Relaxed surfaces of AgHg3Pd4 (P4/mmm)

Miller indices refer to the conventional cell with roughly a = 6.1 Å, c = 3.7 Å. A slab's termination, or an adsorbate's site, needn't be the most stable one. Unless it was free, the lattice is the bulk crystal's, which may come from another functional.

A (110) slab (3 Ag, 9 Hg and 12 Pd atoms), relaxed in r2SCAN with the first 8 atoms held:
24
Lattice="3.702 0 0 0 8.5995 0 0 0 25.155" pbc="T T F"
Pd 1.851 0 11.511
Hg 0 2.15 11.505
Pd 1.851 4.3 11.5
Hg 0 6.45 11.505
Ag 0 0 13.655
Pd 1.851 2.144 13.655
Hg 0 4.3 13.655
Pd 1.851 6.455 13.655
Hg 0 2.196 7.093
Hg 0 6.404 7.093
Pd 1.851 0 7.352
Pd 1.851 4.3 7.377
Pd 1.851 2.157 9.338
Pd 1.851 6.443 9.338
Hg 0 0 9.375
Ag 0 4.3 9.404
Pd 1.851 0 15.815
Hg 0 2.136 15.776
Pd 1.851 4.3 15.839
Hg 0 6.464 15.776
Pd 1.851 2.102 17.795
Pd 1.851 6.497 17.795
Ag 0 4.3 17.969
Hg 0 0 18.17

A (201) slab (5 Ag, 15 Hg and 20 Pd atoms), relaxed in r2SCAN:
40
Lattice="6.0807 0 0 0 9.581 0 0 0 23.8044" pbc="T T F"
Hg 3.04 2.87 7.043
Hg 3.04 7.643 7
Hg 0 7.613 7.144
Ag 0 2.873 7.21
Pd 1.526 0.433 7.326
Pd 4.555 0.433 7.326
Pd 1.522 5.25 7.323
Pd 4.558 5.25 7.323
Pd 1.519 3.329 9.54
Pd 4.561 3.329 9.54
Hg 0 0.938 9.586
Hg 3.04 0.963 9.57
Ag 0 5.731 9.591
Hg 3.04 5.748 9.568
Pd 1.525 8.112 9.55
Pd 4.556 8.112 9.55
Pd 1.521 1.397 11.903
Pd 4.56 1.397 11.903
Hg 0 3.792 11.902
Hg 3.04 3.792 11.902
Pd 1.521 6.187 11.901
Pd 4.56 6.187 11.901
Ag 0 8.583 11.902
Hg 3.04 8.583 11.902
Hg 3.04 1.836 14.236
Ag 0 1.853 14.213
Hg 0 6.646 14.218
Hg 3.04 6.621 14.234
Pd 1.519 4.255 14.265
Pd 4.561 4.255 14.265
Pd 1.525 9.053 14.254
Pd 4.556 9.053 14.254
Pd 1.522 2.334 16.482
Pd 4.558 2.334 16.482
Pd 1.526 7.151 16.479
Pd 4.555 7.151 16.479
Ag 0 4.711 16.594
Hg 0 9.552 16.661
Hg 3.04 4.714 16.761
Hg 3.04 9.522 16.805

A (301) slab (6 Ag, 18 Hg and 24 Pd atoms), relaxed in r2SCAN with the first 18 atoms held:
48
Lattice="6.0807 0 0 0 12.6618 0 0 0 25.0673" pbc="T T F"
Hg 0 5.034 10.756
Hg 3.04 5.034 10.756
Pd 1.516 2.679 11.204
Pd 4.565 2.679 11.204
Ag 0 0.327 11.645
Hg 3.04 0.327 11.645
Pd 1.516 10.637 12.086
Pd 4.565 10.637 12.086
Hg 0 8.281 12.534
Hg 3.04 8.281 12.534
Pd 1.516 5.926 12.982
Pd 4.565 5.926 12.982
Ag 0 3.574 13.423
Hg 3.04 3.574 13.423
Pd 1.516 1.222 13.864
Pd 4.565 1.222 13.864
Hg 0 11.529 14.312
Hg 3.04 11.529 14.312
Hg 0 11.015 7.338
Pd 1.461 8.66 7.84
Pd 4.62 8.66 7.84
Hg 3.04 6.373 7.928
Ag 0 6.348 8.124
Pd 1.547 4.062 8.638
Pd 4.534 4.062 8.638
Hg 3.04 1.706 8.707
Hg 0 1.759 8.913
Pd 1.502 12.145 9.455
Pd 4.578 12.145 9.455
Hg 3.04 9.844 9.744
Ag 0 9.749 9.941
Pd 1.542 7.379 10.33
Pd 4.539 7.379 10.33
Pd 1.511 9.183 14.738
Pd 4.57 9.183 14.738
Ag 0 6.745 15.218
Hg 3.04 6.794 15.151
Pd 1.544 4.427 15.633
Pd 4.537 4.427 15.633
Hg 0 2.166 16.183
Hg 3.04 2.131 16.279
Pd 1.525 12.466 16.431
Pd 4.556 12.466 16.431
Ag 0 10.118 16.953
Hg 3.04 10.176 17.148
Pd 1.548 7.831 17.216
Pd 4.533 7.831 17.216
Hg 3.04 5.493 17.864

A (100) slab (6 Ag, 18 Hg and 24 Pd atoms), relaxed in r2SCAN:
48
Lattice="6.0807 0 0 0 7.4041 0 0 0 32.6422" pbc="T T F"
Hg 3.04 3.702 7.202
Hg 0 0 7.383
Pd 1.488 1.93 8.794
Pd 4.592 1.93 8.794
Pd 1.488 5.474 8.794
Pd 4.592 5.474 8.794
Hg 3.04 0 10.031
Ag 0 0 10.259
Ag 0 3.702 10.294
Hg 3.04 3.702 10.267
Pd 1.533 1.824 11.762
Pd 4.547 1.824 11.762
Pd 1.533 5.58 11.762
Pd 4.547 5.58 11.762
Hg 0 0 13.283
Hg 3.04 0 13.258
Hg 0 3.702 13.272
Hg 3.04 3.702 13.276
Pd 1.519 1.85 14.803
Pd 4.562 1.85 14.803
Pd 1.519 5.554 14.803
Pd 4.562 5.554 14.803
Ag 0 0 16.324
Hg 3.04 0 16.32
Ag 0 3.702 16.318
Hg 3.04 3.702 16.322
Pd 1.519 1.852 17.839
Pd 4.562 1.852 17.839
Pd 1.519 5.552 17.839
Pd 4.562 5.552 17.839
Hg 0 0 19.37
Hg 3.04 0 19.366
Hg 0 3.702 19.359
Hg 3.04 3.702 19.385
Pd 1.533 1.878 20.88
Pd 4.547 1.878 20.88
Pd 1.533 5.526 20.88
Pd 4.547 5.526 20.88
Ag 0 0 22.349
Hg 3.04 0 22.375
Ag 0 3.702 22.383
Hg 3.04 3.702 22.611
Pd 1.488 1.772 23.848
Pd 4.592 1.772 23.848
Pd 1.488 5.632 23.848
Pd 4.592 5.632 23.848
Hg 0 3.702 25.259
Hg 3.04 0 25.44

A (201) slab (4 Ag, 12 Hg and 16 Pd atoms), relaxed in r2SCAN:
32
Lattice="6.0807 0 0 0 9.581 0 0 0 21.4548" pbc="T T F"
Hg 3.04 2.908 7.024
Hg 3.04 7.687 7.009
Hg 0 7.655 7.118
Ag 0 2.906 7.163
Pd 1.532 0.48 7.35
Pd 4.549 0.48 7.35
Pd 1.526 5.292 7.341
Pd 4.555 5.292 7.341
Pd 1.514 3.327 9.49
Pd 4.567 3.327 9.49
Pd 1.526 8.113 9.509
Pd 4.555 8.113 9.509
Hg 0 0.95 9.614
Hg 3.04 0.971 9.616
Ag 0 5.748 9.617
Hg 3.04 5.755 9.6
Hg 0 3.773 11.841
Hg 3.04 3.752 11.839
Ag 0 8.556 11.838
Pd 1.526 6.191 11.946
Pd 4.555 6.191 11.946
Hg 3.04 8.55 11.855
Pd 1.514 1.397 11.964
Pd 4.567 1.397 11.964
Pd 1.532 4.243 14.105
Pd 4.549 4.243 14.105
Pd 1.526 9.013 14.114
Pd 4.555 9.013 14.114
Ag 0 1.817 14.292
Hg 0 6.649 14.337
Hg 3.04 1.815 14.431
Hg 3.04 6.617 14.446

A (201) slab with H added as an adsorbate (4 Ag, 1 H, 12 Hg and 16 Pd atoms), relaxed in r2SCAN with the first 16 atoms held:
33
Lattice="6.0807 0 0 0 9.581 0 0 0 21.4548" pbc="T T F"
Hg 3.04 2.908 5.774
Hg 3.04 7.687 5.759
Ag 0 2.906 5.913
Hg 0 7.655 5.868
Pd 1.532 0.48 6.1
Pd 4.549 0.48 6.1
Pd 1.526 5.292 6.091
Pd 4.555 5.292 6.091
Pd 1.514 3.327 8.24
Pd 4.567 3.327 8.24
Hg 3.04 5.755 8.35
Pd 1.526 8.113 8.259
Pd 4.555 8.113 8.259
Hg 0 0.95 8.364
Hg 3.04 0.971 8.366
Ag 0 5.748 8.367
Hg 3.04 3.74 10.619
Hg 0 3.773 10.579
Ag 0 8.538 10.582
Hg 3.04 8.537 10.595
Pd 1.513 1.381 10.708
Pd 4.568 1.381 10.708
Pd 1.535 6.173 10.695
Pd 4.545 6.173 10.695
Pd 1.503 4.213 12.929
Pd 4.578 4.213 12.929
Pd 1.525 8.99 12.856
Pd 4.555 8.99 12.856
Ag 0 1.778 13.075
Hg 0 6.66 13.085
Hg 3.04 1.78 13.178
Hg 3.04 6.595 13.199
H 0 3.741 13.761

A (201) slab with H added as an adsorbate (4 Ag, 1 H, 12 Hg and 16 Pd atoms), relaxed in r2SCAN with the first 16 atoms held:
33
Lattice="6.0807 0 0 0 9.581 0 0 0 21.4548" pbc="T T F"
Hg 3.04 2.908 5.774
Hg 3.04 7.687 5.759
Ag 0 2.906 5.913
Hg 0 7.655 5.868
Pd 1.532 0.48 6.1
Pd 4.549 0.48 6.1
Pd 1.526 5.292 6.091
Pd 4.555 5.292 6.091
Pd 1.514 3.327 8.24
Pd 4.567 3.327 8.24
Hg 3.04 5.755 8.35
Pd 1.526 8.113 8.259
Pd 4.555 8.113 8.259
Hg 0 0.95 8.364
Hg 3.04 0.971 8.366
Ag 0 5.748 8.367
Hg 3.04 3.742 10.58
Hg 0 3.761 10.588
Ag 0 8.543 10.585
Hg 3.04 8.539 10.611
Pd 1.518 1.385 10.714
Pd 4.563 1.385 10.714
Pd 1.53 6.18 10.688
Pd 4.551 6.18 10.688
Pd 1.54 4.245 12.848
Pd 4.541 4.245 12.848
Pd 1.531 9.014 12.917
Pd 4.55 9.014 12.917
Ag 0 1.86 13.07
Hg 0 6.609 13.067
Hg 3.04 1.838 13.192
Hg 3.04 6.61 13.23
H 0 9.434 13.655

A (201) slab with S added as an adsorbate (4 Ag, 12 Hg, 16 Pd and 1 S atoms), relaxed in r2SCAN with the first 16 atoms held:
33
Lattice="6.0807 0 0 0 9.581 0 0 0 21.4548" pbc="T T F"
Hg 3.04 2.908 5.774
Hg 3.04 7.687 5.759
Ag 0 2.906 5.913
Hg 0 7.655 5.868
Pd 1.532 0.48 6.1
Pd 4.549 0.48 6.1
Pd 1.526 5.292 6.091
Pd 4.555 5.292 6.091
Pd 1.514 3.327 8.24
Pd 4.567 3.327 8.24
Hg 3.04 5.755 8.35
Pd 1.526 8.113 8.259
Pd 4.555 8.113 8.259
Hg 0 0.95 8.364
Hg 3.04 0.971 8.366
Ag 0 5.748 8.367
Hg 3.04 3.748 10.571
Hg 0 3.76 10.603
Ag 0 8.558 10.606
Hg 3.04 8.551 10.61
Pd 1.515 1.393 10.729
Pd 4.566 1.393 10.729
Pd 1.526 6.195 10.672
Pd 4.555 6.195 10.672
Pd 1.56 4.295 12.845
Pd 4.521 4.295 12.845
Pd 1.583 9.044 12.921
Pd 4.498 9.044 12.921
Hg 0 6.607 13.046
Ag 0 1.968 13.114
Hg 3.04 1.903 13.189
Hg 3.04 6.629 13.216
S 0 9.487 14.53

A (201) slab with S added as an adsorbate (4 Ag, 12 Hg, 16 Pd and 1 S atoms), relaxed in r2SCAN with the first 16 atoms held:
33
Lattice="6.0807 0 0 0 9.581 0 0 0 21.4548" pbc="T T F"
Hg 3.04 2.908 5.774
Hg 3.04 7.687 5.759
Ag 0 2.906 5.913
Hg 0 7.655 5.868
Pd 1.532 0.48 6.1
Pd 4.549 0.48 6.1
Pd 1.526 5.292 6.091
Pd 4.555 5.292 6.091
Pd 1.514 3.327 8.24
Pd 4.567 3.327 8.24
Hg 3.04 5.755 8.35
Pd 1.526 8.113 8.259
Pd 4.555 8.113 8.259
Hg 0 0.95 8.364
Hg 3.04 0.971 8.366
Ag 0 5.748 8.367
Hg 3.04 3.737 10.605
Hg 0 3.777 10.613
Ag 0 8.529 10.574
Hg 3.04 8.532 10.589
Pd 1.497 1.38 10.715
Pd 4.584 1.38 10.715
Pd 1.538 6.165 10.703
Pd 4.543 6.165 10.703
Pd 1.528 8.949 12.843
Pd 4.553 8.949 12.843
Pd 1.587 4.197 12.947
Pd 4.494 4.197 12.947
Hg 0 6.65 13.092
Ag 0 1.715 13.153
Hg 3.04 1.713 13.155
Hg 3.04 6.593 13.231
S 0 3.797 14.59
